Relaxed surfaces of Cu15Sb4BTe20 (I-4)

Miller indices refer to the conventional cell with roughly a = 13.4 Å, c = 12.0 Å. A slab's termination, or an adsorbate's site, needn't be the most stable one. Unless it was free, the lattice is the bulk crystal's, which may come from another functional.

A (211) slab (2 B, 30 Cu, 8 Sb and 40 Te atoms), relaxed in r2SCAN with the first 29 atoms held:
80
Lattice="11.2176 0 0 -1.4705 17.9555 0 0 0 24.7488" pbc="T T F"
Te 4.684 2.679 10.619
Cu 7.427 15.759 10.561
Sb 0.078 16.984 10.802
Cu 5.591 0.308 11.016
Te 9 4.093 10.97
Te 5.45 7.317 11.21
Cu 9.589 1.603 11.272
Te 1.494 5.545 11.376
Cu 2.36 3.142 11.598
Te 9.615 8.335 11.803
Sb 6.387 4.525 11.886
Te 2.352 9.724 11.988
Cu 10.31 5.928 12.21
Cu 3.114 7.312 12.25
Cu 7.205 8.701 12.499
Te 6.445 11.153 12.498
Te -0.715 12.369 12.538
Te 2.965 13.685 12.742
Cu 0 9.957 12.938
Cu 3.952 11.349 13.102
Te 7.714 15.188 13.06
Cu 8.196 12.724 13.55
Te 5.32 0.037 13.56
Te 9.404 0.846 13.708
Te -0.134 16.475 13.773
Cu 0.67 14.027 13.866
Sb 4.844 15.406 13.979
Te 2.538 2.675 14.113
B 8.858 16.772 14.278
Te 3.401 2.377 6.47
Te 7.271 3.19 7.085
Te -0.156 4.407 7.43
Te 4.504 6.048 7.691
Cu 1.47 2.534 8.023
Cu 4.972 3.53 8.156
Te 7.838 7.2 8.221
Te 0.657 8.708 8.246
Cu 3.386 0.794 8.324
Te 4.806 9.533 8.425
Cu 8.641 4.767 8.504
Sb 1.655 6.17 8.628
Te 9.029 11.312 8.697
B 5.72 7.482 8.993
Cu 8.339 2.307 9.124
Cu 9.521 8.86 9.307
Te 1.702 12.472 9.276
Te 5.704 14.234 9.293
Te 9.662 15.225 9.427
Cu 2.471 10.084 9.463
Te 2.617 16.737 9.62
Sb 6.477 11.585 9.719
Te 7.897 0.053 10.068
Cu -0.649 12.908 10.056
Cu 3.321 14.146 10.229
Te 0.733 1.68 10.254
Te 6.507 3.672 14.659
Te 10.409 5.277 14.701
Cu 3.075 0.183 14.826
Te 3.262 6.745 14.768
Cu 4.145 4.425 14.87
Cu 7.152 1.11 14.995
Cu 7.95 5.684 15.046
Te 7.244 8.089 15.027
Cu 0.839 7.075 15.255
Sb 0 2.617 15.357
Te 0.029 9.411 15.451
Te 3.974 10.949 15.653
Cu 8.833 9.836 15.817
Cu 1.507 11.327 16.035
Te 8.025 12.187 16.052
Cu 5.61 12.688 16.363
Te 0.863 13.731 16.429
Sb 4.812 8.369 16.468
Te 8.699 16.69 16.533
Te 4.728 14.977 16.782
Cu 2.313 15.743 16.834
Cu 6.198 17.075 16.755
Te 3.602 0.196 17.329
Te 6.315 1.104 17.414
Sb 9.483 14.093 17.522

A (211) slab with H2O added as an adsorbate (2 B, 30 Cu, 2 H, 1 O, 8 Sb and 40 Te atoms), relaxed in r2SCAN with the first 40 atoms held:
83
Lattice="11.2176 0 0 -1.4705 17.9555 0 0 0 24.7488" pbc="T T F"
Te 3.401 2.377 5.22
Te 7.271 3.19 5.835
Te -0.156 4.407 6.18
Te 4.504 6.048 6.441
Cu 1.47 2.534 6.773
Cu 4.972 3.53 6.906
Te 7.838 7.2 6.971
Te 0.657 8.708 6.996
Cu 3.386 0.794 7.074
Te 4.806 9.533 7.175
Cu 8.641 4.767 7.254
Sb 1.655 6.17 7.378
Te 9.029 11.312 7.447
B 5.72 7.482 7.743
Cu 8.339 2.307 7.874
Te 1.702 12.472 8.026
Te 5.704 14.234 8.043
Cu 9.521 8.86 8.057
Cu 2.471 10.084 8.213
Te 9.662 15.225 8.177
Te 2.617 16.737 8.37
Sb 6.477 11.585 8.469
Te 7.897 0.053 8.818
Cu -0.649 12.908 8.806
Te 0.733 1.68 9.004
Cu 3.321 14.146 8.979
Cu 7.427 15.759 9.311
Te 4.684 2.679 9.369
Sb 0.078 16.984 9.552
Te 9 4.093 9.72
Cu 5.591 0.308 9.766
Cu 9.589 1.603 10.022
Te 5.45 7.317 9.96
Te 1.494 5.545 10.126
Cu 2.36 3.142 10.348
Sb 6.387 4.525 10.636
Te 9.615 8.335 10.553
Te 2.352 9.724 10.738
Cu 10.31 5.928 10.96
Cu 3.114 7.312 11
Cu 7.184 8.704 11.237
Te 6.446 11.154 11.234
Te -0.687 12.32 11.275
Te 3.009 13.678 11.464
Cu 0.038 9.932 11.768
Te 7.679 15.264 11.775
Cu 3.95 11.327 11.876
Cu 8.203 12.8 12.216
Te 3.918 17.898 12.269
Te 9.516 0.953 12.502
Te -0.046 16.477 12.462
Cu 0.719 13.975 12.58
Te 2.441 2.584 12.834
Sb 4.889 15.335 12.894
B 8.936 16.786 12.939
Te 6.439 3.659 13.37
Cu 3.156 0.16 13.533
Te 10.391 5.298 13.457
Te 3.304 6.624 13.482
Cu 7.186 1.107 13.693
Cu 7.914 5.647 13.764
Te 7.24 8.068 13.766
Cu 4.016 4.225 13.964
Cu 0.895 7.043 13.983
Sb -0.006 2.66 14.182
Te 0.054 9.364 14.265
Te 3.995 10.916 14.413
Cu 8.844 9.817 14.532
Te 8.053 12.187 14.708
Cu 1.528 11.302 14.773
Cu 5.64 12.646 15.141
Te 0.895 13.711 15.141
Sb 4.789 8.299 15.189
Te 8.763 16.665 15.206
Cu 6.256 16.996 15.469
Cu 2.38 15.667 15.646
Te 4.787 14.912 15.741
Te 3.668 0.143 16.045
Te 6.397 1.047 16.131
O 3.901 3.822 16.089
H 3.464 2.96 16.182
Sb 9.505 14.068 16.211
H 4.796 3.646 16.409

A (211) slab with H2O added as an adsorbate (2 B, 30 Cu, 2 H, 1 O, 8 Sb and 40 Te atoms), relaxed in r2SCAN with the first 40 atoms held:
83
Lattice="11.2176 0 0 -1.4705 17.9555 0 0 0 24.7488" pbc="T T F"
Sb 9.483 14.093 5.977
Te 6.315 1.104 6.085
Te 3.602 0.196 6.17
Te 4.728 14.977 6.717
Cu 2.313 15.743 6.665
Cu 6.198 17.075 6.744
Sb 4.812 8.369 7.031
Te 8.699 16.69 6.966
Cu 5.61 12.688 7.136
Te 0.863 13.731 7.07
Te 8.025 12.187 7.447
Cu 1.507 11.327 7.463
Cu 8.833 9.836 7.682
Te 3.974 10.949 7.846
Te 0.029 9.411 8.048
Sb 0 2.617 8.142
Cu 0.839 7.075 8.243
Cu 7.152 1.11 8.503
Cu 7.95 5.684 8.453
Te 7.244 8.089 8.472
Cu 4.145 4.425 8.629
Cu 3.075 0.183 8.672
Te 3.262 6.745 8.731
Te 6.507 3.672 8.84
Te 10.409 5.277 8.798
B 8.858 16.772 9.221
Te 2.538 2.675 9.385
Sb 4.844 15.406 9.519
Cu 0.67 14.027 9.633
Te -0.134 16.475 9.725
Te 9.404 0.846 9.791
Te 5.32 0.037 9.938
Cu 8.196 12.724 9.949
Cu 3.952 11.349 10.397
Te 7.714 15.188 10.439
Cu 0 9.957 10.561
Te 2.965 13.685 10.757
Cu 7.205 8.701 11
Te 6.445 11.153 11
Te -0.715 12.369 10.96
Cu 3.123 7.353 11.246
Cu 10.383 5.976 11.28
Sb 6.297 4.506 11.549
Te 2.34 9.752 11.523
Te 9.601 8.326 11.75
Cu 2.296 3.101 11.916
Te 1.551 5.554 12.126
Cu 9.435 1.626 12.233
Te 5.486 7.279 12.153
Cu 5.463 0.318 12.492
Te 8.945 4.17 12.461
Sb -0.068 16.965 12.66
Te 4.59 2.722 13.038
Cu 7.399 15.585 12.979
Te 0.605 1.68 13.212
Cu 3.276 14.143 13.256
Te 6.375 17.938 13.364
Cu -0.657 12.85 13.452
Te 2.478 16.578 13.737
Sb 6.475 11.551 13.779
Cu 2.465 10.048 14.043
Te 9.638 15.151 14.088
Cu 9.532 8.845 14.237
Te 1.7 12.431 14.221
Te 5.64 14.172 14.248
Cu 8.243 2.28 14.332
B 5.713 7.463 14.396
Te 9.02 11.293 14.837
Cu 4.718 0.838 14.9
Cu 8.574 4.762 14.917
Sb 1.641 6.136 14.89
Te 4.807 9.496 15.023
Te 7.797 7.189 15.229
Te 0.671 8.684 15.285
Cu 1.249 2.618 15.452
Cu 5.038 3.546 15.48
Te 4.516 6.079 15.775
Te -0.293 4.483 16.07
H 6.888 0.188 16.243
O 4.538 17.736 16.284
Te 7.374 3.175 16.471
Te 3.327 2.048 16.646
H 4.198 17.941 17.164

A (211) slab with NH3 added as an adsorbate (2 B, 30 Cu, 3 H, 1 N, 8 Sb and 40 Te atoms), relaxed in r2SCAN with the first 40 atoms held:
84
Lattice="11.2176 0 0 -1.4705 17.9555 0 0 0 24.7488" pbc="T T F"
Sb 9.483 14.093 5.977
Te 6.315 1.104 6.085
Te 3.602 0.196 6.17
Te 4.728 14.977 6.717
Cu 2.313 15.743 6.665
Cu 6.198 17.075 6.744
Sb 4.812 8.369 7.031
Te 8.699 16.69 6.966
Cu 5.61 12.688 7.136
Te 0.863 13.731 7.07
Te 8.025 12.187 7.447
Cu 1.507 11.327 7.463
Cu 8.833 9.836 7.682
Te 3.974 10.949 7.846
Te 0.029 9.411 8.048
Sb 0 2.617 8.142
Cu 0.839 7.075 8.243
Cu 7.152 1.11 8.503
Cu 7.95 5.684 8.453
Te 7.244 8.089 8.472
Cu 4.145 4.425 8.629
Cu 3.075 0.183 8.672
Te 3.262 6.745 8.731
Te 6.507 3.672 8.84
Te 10.409 5.277 8.798
B 8.858 16.772 9.221
Te 2.538 2.675 9.385
Sb 4.844 15.406 9.519
Cu 0.67 14.027 9.633
Te -0.134 16.475 9.725
Te 9.404 0.846 9.791
Te 5.32 0.037 9.938
Cu 8.196 12.724 9.949
Cu 3.952 11.349 10.397
Te 7.714 15.188 10.439
Cu 0 9.957 10.561
Te 2.965 13.685 10.757
Cu 7.205 8.701 11
Te 6.445 11.153 11
Te -0.715 12.369 10.96
Cu 3.128 7.356 11.242
Cu 10.391 5.977 11.279
Te 2.341 9.747 11.528
Sb 6.354 4.523 11.561
Te 9.601 8.322 11.75
Cu 2.392 3.134 11.912
Te 1.561 5.552 12.117
Te 5.484 7.281 12.158
Cu 9.461 1.591 12.253
Cu 5.533 0.39 12.456
Te 9.005 4.152 12.493
Sb -0.071 16.926 12.655
Te 4.684 2.772 13.01
Cu 7.415 15.6 12.976
Te 0.727 1.679 13.227
Cu 3.249 14.17 13.268
Te 6.375 17.941 13.437
Cu -0.671 12.851 13.454
Sb 6.457 11.574 13.774
Te 2.491 16.773 13.761
Cu 2.452 10.078 14.049
Te 9.626 15.153 14.14
Cu 9.52 8.855 14.235
Te 1.684 12.462 14.247
Te 5.629 14.204 14.23
Cu 8.24 2.299 14.309
B 5.719 7.479 14.398
Te 8.998 11.302 14.838
Cu 2.879 0.85 14.872
Sb 1.647 6.14 14.873
Cu 8.575 4.747 14.957
Te 4.804 9.51 15.019
Te 7.801 7.189 15.239
Te 0.661 8.68 15.275
Cu 4.984 3.605 15.46
Cu 0.886 2.188 15.755
Te 4.499 6.129 15.787
Te -0.237 4.45 16.065
H 9.507 17.818 16.329
Te 7.303 3.136 16.434
H 9.878 1.039 16.603
N 10.862 0.8 16.705
Te 3.234 2.342 16.805
H 11.054 0.748 17.699

A (211) slab with NH3 added as an adsorbate (2 B, 30 Cu, 3 H, 1 N, 8 Sb and 40 Te atoms), relaxed in r2SCAN with the first 40 atoms held:
84
Lattice="11.2176 0 0 -1.4705 17.9555 0 0 0 24.7488" pbc="T T F"
Te 3.401 2.377 5.22
Te 7.271 3.19 5.835
Te -0.156 4.407 6.18
Te 4.504 6.048 6.441
Cu 1.47 2.534 6.773
Cu 4.972 3.53 6.906
Te 7.838 7.2 6.971
Te 0.657 8.708 6.996
Cu 3.386 0.794 7.074
Te 4.806 9.533 7.175
Cu 8.641 4.767 7.254
Sb 1.655 6.17 7.378
Te 9.029 11.312 7.447
B 5.72 7.482 7.743
Cu 8.339 2.307 7.874
Te 1.702 12.472 8.026
Te 5.704 14.234 8.043
Cu 9.521 8.86 8.057
Cu 2.471 10.084 8.213
Te 9.662 15.225 8.177
Te 2.617 16.737 8.37
Sb 6.477 11.585 8.469
Te 7.897 0.053 8.818
Cu -0.649 12.908 8.806
Te 0.733 1.68 9.004
Cu 3.321 14.146 8.979
Cu 7.427 15.759 9.311
Te 4.684 2.679 9.369
Sb 0.078 16.984 9.552
Te 9 4.093 9.72
Cu 5.591 0.308 9.766
Cu 9.589 1.603 10.022
Te 5.45 7.317 9.96
Te 1.494 5.545 10.126
Cu 2.36 3.142 10.348
Sb 6.387 4.525 10.636
Te 9.615 8.335 10.553
Te 2.352 9.724 10.738
Cu 10.31 5.928 10.96
Cu 3.114 7.312 11
Cu 7.191 8.695 11.24
Te 6.448 11.148 11.234
Te -0.688 12.315 11.277
Te 3.006 13.677 11.462
Cu 0.04 9.927 11.783
Te 7.679 15.265 11.776
Cu 3.951 11.327 11.873
Cu 8.202 12.799 12.216
Te 3.916 17.898 12.267
Te 9.514 0.956 12.504
Te -0.049 16.468 12.464
Cu 0.718 13.965 12.585
Te 2.42 2.535 12.833
Sb 4.888 15.335 12.888
B 8.935 16.787 12.943
Te 6.47 3.674 13.368
Te 10.286 5.287 13.445
Cu 4.05 4.307 13.521
Te 3.216 6.672 13.503
Cu 3.164 0.12 13.557
Cu 7.179 1.113 13.684
Te 7.221 7.979 13.75
Cu 0.785 7.031 13.973
Sb -0.028 2.69 14.182
Te 0.01 9.376 14.29
Cu 7.889 5.562 14.377
Te 3.98 10.933 14.412
Cu 8.778 9.781 14.492
Te 8.036 12.173 14.704
Cu 1.506 11.31 14.757
Cu 5.629 12.664 15.133
Te 0.899 13.726 15.148
Sb 4.797 8.32 15.171
Te 8.751 16.658 15.207
Cu 6.246 17.015 15.463
Cu 2.368 15.717 15.622
Te 4.772 14.93 15.731
Te 3.665 0.186 16.058
Te 6.393 1.074 16.119
Sb 9.496 14.057 16.2
N 7.841 5.292 16.435
H 7.703 4.317 16.683
H 8.704 5.599 16.869
H 7.088 5.816 16.868

A (211) slab (2 B, 30 Cu, 8 Sb and 40 Te atoms), relaxed in r2SCAN with the first 40 atoms held:
80
Lattice="11.2176 0 0 -1.4705 17.9555 0 0 0 24.7488" pbc="T T F"
Sb 9.483 14.093 5.977
Te 6.315 1.104 6.085
Te 3.602 0.196 6.17
Te 4.728 14.977 6.717
Cu 2.313 15.743 6.665
Cu 6.198 17.075 6.744
Sb 4.812 8.369 7.031
Te 8.699 16.69 6.966
Cu 5.61 12.688 7.136
Te 0.863 13.731 7.07
Te 8.025 12.187 7.447
Cu 1.507 11.327 7.463
Cu 8.833 9.836 7.682
Te 3.974 10.949 7.846
Te 0.029 9.411 8.048
Sb 0 2.617 8.142
Cu 0.839 7.075 8.243
Cu 7.152 1.11 8.503
Cu 7.95 5.684 8.453
Te 7.244 8.089 8.472
Cu 4.145 4.425 8.629
Cu 3.075 0.183 8.672
Te 3.262 6.745 8.731
Te 6.507 3.672 8.84
Te 10.409 5.277 8.798
B 8.858 16.772 9.221
Te 2.538 2.675 9.385
Sb 4.844 15.406 9.519
Cu 0.67 14.027 9.633
Te -0.134 16.475 9.725
Te 9.404 0.846 9.791
Te 5.32 0.037 9.938
Cu 8.196 12.724 9.949
Cu 3.952 11.349 10.397
Te 7.714 15.188 10.439
Cu 0 9.957 10.561
Te 2.965 13.685 10.757
Cu 7.205 8.701 11
Te 6.445 11.153 11
Te -0.715 12.369 10.96
Cu 3.13 7.358 11.241
Cu 10.391 5.976 11.28
Te 2.342 9.75 11.528
Sb 6.328 4.515 11.56
Te 9.603 8.323 11.751
Cu 2.359 3.124 11.92
Te 1.562 5.558 12.116
Cu 9.448 1.603 12.24
Te 5.489 7.276 12.155
Cu 5.533 0.386 12.458
Te 8.981 4.159 12.474
Sb -0.034 16.935 12.653
Te 4.663 2.755 13.018
Cu 7.411 15.62 12.973
Te 0.659 1.66 13.201
Cu 3.282 14.151 13.27
Cu -0.658 12.86 13.45
Te 6.37 17.951 13.427
Sb 6.476 11.568 13.776
Te 2.539 16.722 13.763
Cu 2.466 10.072 14.05
Te 9.64 15.161 14.098
Cu 9.536 8.855 14.235
Te 1.695 12.454 14.236
Te 5.655 14.193 14.239
Cu 8.28 2.29 14.325
B 5.739 7.468 14.395
Te 9.017 11.3 14.836
Cu 8.612 4.739 14.945
Sb 1.662 6.152 14.873
Te 4.826 9.503 15.014
Cu 3.373 0.77 15.1
Te 7.825 7.176 15.233
Te 0.673 8.689 15.283
Cu 1.451 2.508 15.415
Cu 5.047 3.609 15.448
Te 4.528 6.12 15.784
Te -0.177 4.379 16.019
Te 7.346 3.148 16.437
Te 3.398 2.347 16.959

A (101) slab (1 B, 15 Cu, 4 Sb and 20 Te atoms), relaxed in r2SCAN with the first 15 atoms held:
40
Lattice="11.2176 0 0 -3.249 10.7368 0 0 0 22.7667" pbc="T T F"
Sb 8.047 9.032 9.804
Te 1.646 4.682 10.071
Cu -0.764 5.4 10.394
Te 3.849 1.11 10.643
Cu 1.536 2.239 10.769
Te 3.215 8.361 10.913
Cu 0.871 9.323 11.067
Te 7.934 1.306 11.441
Te 5.601 4.951 11.446
Cu 3.249 5.914 11.621
Cu 5.663 2.452 11.867
Cu 4.869 9.657 12.345
Te 7.222 8.677 12.469
Te -1.523 5.548 12.841
Cu 7.201 6.162 13.001
Te 2.584 7.466 6.853
Te 4.938 3.915 7.419
Te 7.597 0.566 7.939
Sb 4.794 1.169 7.968
Cu 2.934 5.307 8.006
Te 6.36 7.506 8.236
Cu 4.14 8.734 8.477
Cu 1.677 8.648 8.845
Te 8.887 4.004 8.917
Te -0.187 1.147 9.076
Cu 6.547 5.04 9.053
B 8.844 1.804 9.438
Te -0.625 7.807 9.488
Te 0.851 1.967 13.224
Cu -2.228 10.222 13.279
Te 0.053 9.229 13.492
Sb 9.366 2.789 13.573
Cu 0.393 6.79 13.812
Cu 2.8 3.258 14.117
Te 2.61 5.753 14.082
Te 5.133 2.432 14.376
Te 4.255 9.678 14.838
Cu 4.522 7.195 14.897
Te 6.433 5.765 15.326
Sb 1.668 10.553 15.413

A (101) slab with H2O added as an adsorbate (1 B, 15 Cu, 2 H, 1 O, 4 Sb and 20 Te atoms), relaxed in r2SCAN with the first 20 atoms held:
43
Lattice="11.2176 0 0 -3.249 10.7368 0 0 0 22.7667" pbc="T T F"
Te 2.584 7.466 5.603
Te 4.938 3.915 6.169
Te 7.597 0.566 6.689
Sb 4.794 1.169 6.718
Cu 2.934 5.307 6.756
Te 6.36 7.506 6.986
Cu 4.14 8.734 7.227
Cu 1.677 8.648 7.595
Te 8.887 4.004 7.667
Te -0.187 1.147 7.826
Cu 6.547 5.04 7.803
B 8.844 1.804 8.188
Te -0.625 7.807 8.238
Sb 8.047 9.032 8.554
Te 1.646 4.682 8.821
Cu -0.764 5.4 9.144
Te 3.849 1.11 9.393
Cu 1.536 2.239 9.519
Te 3.215 8.361 9.663
Cu 0.871 9.323 9.817
Te 5.561 4.901 10.141
Te 7.971 1.432 10.289
Cu 3.196 5.893 10.426
Cu 5.614 2.438 10.685
Cu 4.786 9.757 11.11
Te 7.1 8.627 11.161
Te 9.561 5.368 11.499
Cu 7.096 6.101 11.75
Te 0.859 1.797 11.96
Te -0.067 9.154 12.185
Sb 9.429 2.702 12.42
Cu -2.44 10.033 12.449
Cu 0.248 6.687 12.451
Cu 2.719 3.218 12.855
Te 2.5 5.717 12.852
Te 5.044 2.383 13.175
Cu 4.405 7.187 13.643
Te 4.129 9.67 13.587
Te 6.423 5.917 14.128
Sb 1.513 10.488 14.134
O 8.041 9.52 14.442
H 7.752 8.591 14.452
H 7.248 10.014 14.684

A (101) slab with H2O added as an adsorbate (1 B, 15 Cu, 2 H, 1 O, 4 Sb and 20 Te atoms), relaxed in r2SCAN with the first 20 atoms held:
43
Lattice="11.2176 0 0 -3.249 10.7368 0 0 0 22.7667" pbc="T T F"
Sb 1.668 10.553 6.104
Te 6.433 5.765 6.191
Cu 4.522 7.195 6.62
Te 4.255 9.678 6.679
Te 5.133 2.432 7.141
Cu 2.8 3.258 7.4
Te 2.61 5.753 7.434
Cu 0.393 6.79 7.705
Sb 9.366 2.789 7.943
Te 0.053 9.229 8.025
Cu -2.228 10.222 8.238
Te 0.851 1.967 8.292
Cu 7.201 6.162 8.516
Te -1.523 5.548 8.675
Te 7.222 8.677 9.048
Cu 4.869 9.657 9.172
Cu 5.663 2.452 9.65
Cu 3.249 5.914 9.896
Te 7.934 1.306 10.076
Te 5.601 4.951 10.07
Cu 0.841 9.343 10.45
Te 3.242 8.355 10.572
Cu 1.435 2.155 10.816
Te 3.868 1.15 10.938
Cu -0.787 5.362 11.124
Te 1.637 4.658 11.355
Sb 7.974 9.126 11.741
Te -0.681 7.827 11.985
B 8.783 1.836 12.099
Te -0.254 1.197 12.512
Cu 6.486 5.107 12.478
Te 8.832 4.04 12.633
Cu 1.66 8.555 12.613
Cu 4.111 8.774 13.022
Te 6.335 7.571 13.325
Te 7.537 0.605 13.596
Sb 4.743 1.252 13.619
Cu 2.482 5.122 13.717
Te 4.753 4.03 13.986
H 0.04 4.127 14.293
Te 2.595 7.472 14.636
O 0.831 4.224 14.848
H 0.557 4.805 15.566

A (101) slab (1 B, 15 Cu, 4 Sb and 20 Te atoms), relaxed in r2SCAN with the first 20 atoms held:
40
Lattice="11.2176 0 0 -3.249 10.7368 0 0 0 22.7667" pbc="T T F"
Te 2.584 7.466 5.603
Te 4.938 3.915 6.169
Te 7.597 0.566 6.689
Sb 4.794 1.169 6.718
Cu 2.934 5.307 6.756
Te 6.36 7.506 6.986
Cu 4.14 8.734 7.227
Cu 1.677 8.648 7.595
Te 8.887 4.004 7.667
Te -0.187 1.147 7.826
Cu 6.547 5.04 7.803
B 8.844 1.804 8.188
Te -0.625 7.807 8.238
Sb 8.047 9.032 8.554
Te 1.646 4.682 8.821
Cu -0.764 5.4 9.144
Te 3.849 1.11 9.393
Cu 1.536 2.239 9.519
Te 3.215 8.361 9.663
Cu 0.871 9.323 9.817
Te 5.555 4.907 10.133
Te 7.972 1.426 10.284
Cu 3.19 5.896 10.423
Cu 5.62 2.443 10.662
Cu 4.771 9.756 11.127
Te 7.097 8.633 11.198
Te 9.536 5.37 11.494
Cu 7.076 6.098 11.766
Te 0.865 1.879 11.968
Cu -2.3 10.123 12.009
Te -0.009 9.136 12.202
Sb 9.404 2.705 12.417
Cu 0.228 6.659 12.458
Te 2.492 5.724 12.849
Cu 2.757 3.237 12.865
Te 5.077 2.401 13.159
Cu 4.406 7.17 13.644
Te 4.15 9.656 13.61
Te 6.329 5.762 14.097
Sb 1.551 10.5 14.153

A (101) slab with NH3 added as an adsorbate (1 B, 15 Cu, 3 H, 1 N, 4 Sb and 20 Te atoms), relaxed in r2SCAN with the first 20 atoms held:
44
Lattice="11.2176 0 0 -3.249 10.7368 0 0 0 22.7667" pbc="T T F"
Te 2.584 7.466 5.603
Te 4.938 3.915 6.169
Te 7.597 0.566 6.689
Sb 4.794 1.169 6.718
Cu 2.934 5.307 6.756
Te 6.36 7.506 6.986
Cu 4.14 8.734 7.227
Cu 1.677 8.648 7.595
Te 8.887 4.004 7.667
Te -0.187 1.147 7.826
Cu 6.547 5.04 7.803
B 8.844 1.804 8.188
Te -0.625 7.807 8.238
Sb 8.047 9.032 8.554
Te 1.646 4.682 8.821
Cu -0.764 5.4 9.144
Te 3.849 1.11 9.393
Cu 1.536 2.239 9.519
Te 3.215 8.361 9.663
Cu 0.871 9.323 9.817
Te 5.612 4.936 10.102
Te 7.919 1.453 10.26
Cu 3.234 5.91 10.382
Cu 5.566 2.491 10.668
Te 7.1 8.717 11.211
Cu 4.751 9.821 11.175
Cu 3.05 3.516 11.335
Te 9.518 5.407 11.563
Cu 7.009 6.161 11.833
Cu -2.229 10.213 11.935
Te 0.907 1.968 12.065
Te -0.036 9.001 12.167
Cu 3.958 7.69 12.251
Sb 9.413 2.696 12.373
Te 2.57 5.629 12.839
Cu 0.057 6.598 13.017
Te 4.801 2.451 13.078
Te 4.045 9.831 13.664
Te 5.438 6.224 13.8
Sb 1.378 10.579 14.035
N -0.265 6.286 15.03
H -0.02 5.34 15.302
H -1.244 6.422 15.262
H 0.276 6.914 15.613

A (101) slab with NH3 added as an adsorbate (1 B, 15 Cu, 3 H, 1 N, 4 Sb and 20 Te atoms), relaxed in r2SCAN with the first 20 atoms held:
44
Lattice="11.2176 0 0 -3.249 10.7368 0 0 0 22.7667" pbc="T T F"
Sb 1.668 10.553 6.104
Te 6.433 5.765 6.191
Cu 4.522 7.195 6.62
Te 4.255 9.678 6.679
Te 5.133 2.432 7.141
Cu 2.8 3.258 7.4
Te 2.61 5.753 7.434
Cu 0.393 6.79 7.705
Sb 9.366 2.789 7.943
Te 0.053 9.229 8.025
Cu -2.228 10.222 8.238
Te 0.851 1.967 8.292
Cu 7.201 6.162 8.516
Te -1.523 5.548 8.675
Te 7.222 8.677 9.048
Cu 4.869 9.657 9.172
Cu 5.663 2.452 9.65
Cu 3.249 5.914 9.896
Te 7.934 1.306 10.076
Te 5.601 4.951 10.07
Cu 0.834 9.344 10.451
Te 3.235 8.355 10.557
Cu 1.443 2.186 10.813
Te 3.866 1.151 10.933
Cu -0.778 5.364 11.122
Te 1.646 4.682 11.384
Sb 7.983 9.123 11.739
Te -0.674 7.823 11.996
B 8.778 1.845 12.099
Te -0.253 1.207 12.495
Cu 6.482 5.127 12.475
Te 8.819 4.051 12.615
Cu 1.671 8.559 12.608
Cu 4.126 8.782 12.991
Te 6.338 7.575 13.336
Te 7.556 0.599 13.604
Sb 4.764 1.255 13.608
Cu 2.41 5.017 13.826
Te 4.76 4.025 13.98
H 0.024 4.265 14.522
Te 2.639 7.424 14.582
H 1.032 3.044 14.889
N 0.942 4.054 14.911
H 0.929 4.339 15.884

A (101) slab (1 B, 15 Cu, 4 Sb and 20 Te atoms), relaxed in r2SCAN with the first 20 atoms held:
40
Lattice="11.2176 0 0 -3.249 10.7368 0 0 0 22.7667" pbc="T T F"
Te 2.584 7.466 5.603
Te 4.938 3.915 6.169
Te 7.597 0.566 6.689
Sb 4.794 1.169 6.718
Cu 2.934 5.307 6.756
Te 6.36 7.506 6.986
Cu 4.14 8.734 7.227
Cu 1.677 8.648 7.595
Te 8.887 4.004 7.667
Te -0.187 1.147 7.826
Cu 6.547 5.04 7.803
B 8.844 1.804 8.188
Te -0.625 7.807 8.238
Sb 8.047 9.032 8.554
Te 1.646 4.682 8.821
Cu -0.764 5.4 9.144
Te 3.849 1.11 9.393
Cu 1.536 2.239 9.519
Te 3.215 8.361 9.663
Cu 0.871 9.323 9.817
Te 5.613 4.936 10.117
Te 7.945 1.445 10.27
Cu 3.192 5.903 10.423
Cu 5.603 2.473 10.659
Te 7.112 8.738 11.207
Cu 4.744 9.802 11.184
Cu 3.242 3.464 11.288
Te 9.513 5.424 11.57
Cu 6.996 6.198 11.84
Cu -2.249 10.25 11.942
Te 0.938 2.002 12.057
Cu 3.889 7.619 12.25
Te -0.038 9.079 12.181
Cu 0.444 6.599 12.301
Sb 9.449 2.71 12.381
Te 2.607 5.451 12.902
Te 4.947 2.407 13.109
Te 4.097 9.75 13.666
Te 5.465 6.32 13.824
Sb 1.438 10.558 14.082

A (101) slab (1 B, 15 Cu, 4 Sb and 20 Te atoms), relaxed in r2SCAN with the first 20 atoms held:
40
Lattice="11.2176 0 0 -3.249 10.7368 0 0 0 22.7667" pbc="T T F"
Sb 1.668 10.553 6.104
Te 6.433 5.765 6.191
Cu 4.522 7.195 6.62
Te 4.255 9.678 6.679
Te 5.133 2.432 7.141
Cu 2.8 3.258 7.4
Te 2.61 5.753 7.434
Cu 0.393 6.79 7.705
Sb 9.366 2.789 7.943
Te 0.053 9.229 8.025
Cu -2.228 10.222 8.238
Te 0.851 1.967 8.292
Cu 7.201 6.162 8.516
Te -1.523 5.548 8.675
Te 7.222 8.677 9.048
Cu 4.869 9.657 9.172
Cu 5.663 2.452 9.65
Cu 3.249 5.914 9.896
Te 7.934 1.306 10.076
Te 5.601 4.951 10.07
Cu 0.844 9.353 10.44
Te 3.239 8.362 10.564
Cu 1.43 2.138 10.823
Te 3.868 1.156 10.937
Cu -0.776 5.351 11.125
Te 1.642 4.641 11.39
Sb 7.969 9.126 11.746
Te -0.677 7.82 11.946
B 8.787 1.829 12.105
Te -0.25 1.199 12.53
Cu 6.496 5.071 12.479
Te 8.831 4.033 12.604
Cu 1.641 8.583 12.615
Cu 4.086 8.746 13.029
Te 6.32 7.547 13.294
Cu 2.863 5.328 13.477
Te 7.553 0.58 13.597
Sb 4.768 1.221 13.614
Te 4.882 3.976 14.121
Te 2.533 7.479 14.652
